Relaxed surfaces of ZnZr8N4 (I4/m)

Miller indices refer to the conventional cell with roughly a = 11.4 Å, c = 3.3 Å. A slab's termination, or an adsorbate's site, needn't be the most stable one. Unless it was free, the lattice is the bulk crystal's, which may come from another functional.

A (310) slab with Cl added as an adsorbate (ClN24Zn6Zr48), relaxed in RPBE with the first 42 atoms held:
79
Lattice="6.6313 0 0 1.6578 18.055 0 0 0 26.1045" pbc="T T F"
Zr 1.658 14.144 6.402
Zr 4.973 14.144 6.402
Zr 3.316 11.68 7.24
Zr 6.631 11.68 7.24
Zr 1.658 5.842 7.629
Zr 4.973 5.842 7.629
N 3.316 7.256 7.554
N 6.631 7.256 7.554
Zr 1.658 8.914 7.9
Zr 4.973 8.914 7.9
N 3.316 13.81 7.884
N 6.631 13.81 7.884
Zr 3.316 16.032 8.272
Zr 6.631 16.032 8.272
Zn 3.316 3.416 8.592
Zn 6.631 3.416 8.592
N 1.658 11.138 8.645
N 4.973 11.138 8.645
N 1.658 17.571 8.582
N 4.973 17.571 8.582
Zr 1.658 0.939 9.035
Zr 4.973 0.939 9.035
Zr 1.658 13.403 9.374
Zr 4.973 13.403 9.374
Zr 3.316 7.243 9.915
Zr 6.631 7.243 9.915
Zr 3.316 10.673 10.16
Zr 6.631 10.673 10.16
Zr 1.658 4.624 10.706
Zr 4.973 4.624 10.706
Zr 1.658 16.901 10.89
Zr 4.973 16.901 10.89
N 1.658 0.391 11.169
N 4.973 0.391 11.169
Zr 3.316 1.966 11.497
Zr 6.631 1.966 11.497
N 1.658 6.748 11.452
N 4.973 6.748 11.452
Zn 3.316 14.444 11.802
Zn 6.631 14.444 11.802
Zr 1.658 8.867 12.108
Zr 4.973 8.867 12.108
N 3.316 4.084 12.148
N 6.631 4.084 12.148
N 3.316 10.441 12.429
N 6.631 10.439 12.429
Zr 1.658 11.989 12.711
Zr 4.974 11.989 12.711
Zr 3.316 6.207 12.898
Zr 6.631 6.208 12.897
Zr 1.658 0.159 13.446
Zr 4.974 0.164 13.439
Zr 1.658 3.59 13.687
Zr 4.974 3.59 13.687
Zr 1.656 15.492 14.26
Zr 4.976 15.493 14.26
Zr 3.315 9.907 14.563
Zr 6.631 9.901 14.564
Zn 1.66 7.425 15.008
Zn 4.972 7.425 15.007
N 1.657 11.323 15.014
N 4.974 11.323 15.014
N 1.661 17.755 14.965
N 4.971 17.755 14.965
Zr 3.315 12.871 15.332
Zr 6.631 12.871 15.276
Zr 3.316 1.924 15.705
Zr 6.631 1.924 15.705
N 3.316 15.085 15.728
N 6.632 15.083 15.745
N 1.658 3.579 16.049
N 4.975 3.583 16.048
Zr 3.316 4.995 15.969
Zr 6.633 4.995 15.969
Zr 3.316 17.207 16.381
Zr 6.631 17.226 16.362
Zr 1.627 14.738 17.256
Zr 5.005 14.738 17.256
Cl 6.632 14.169 19.224
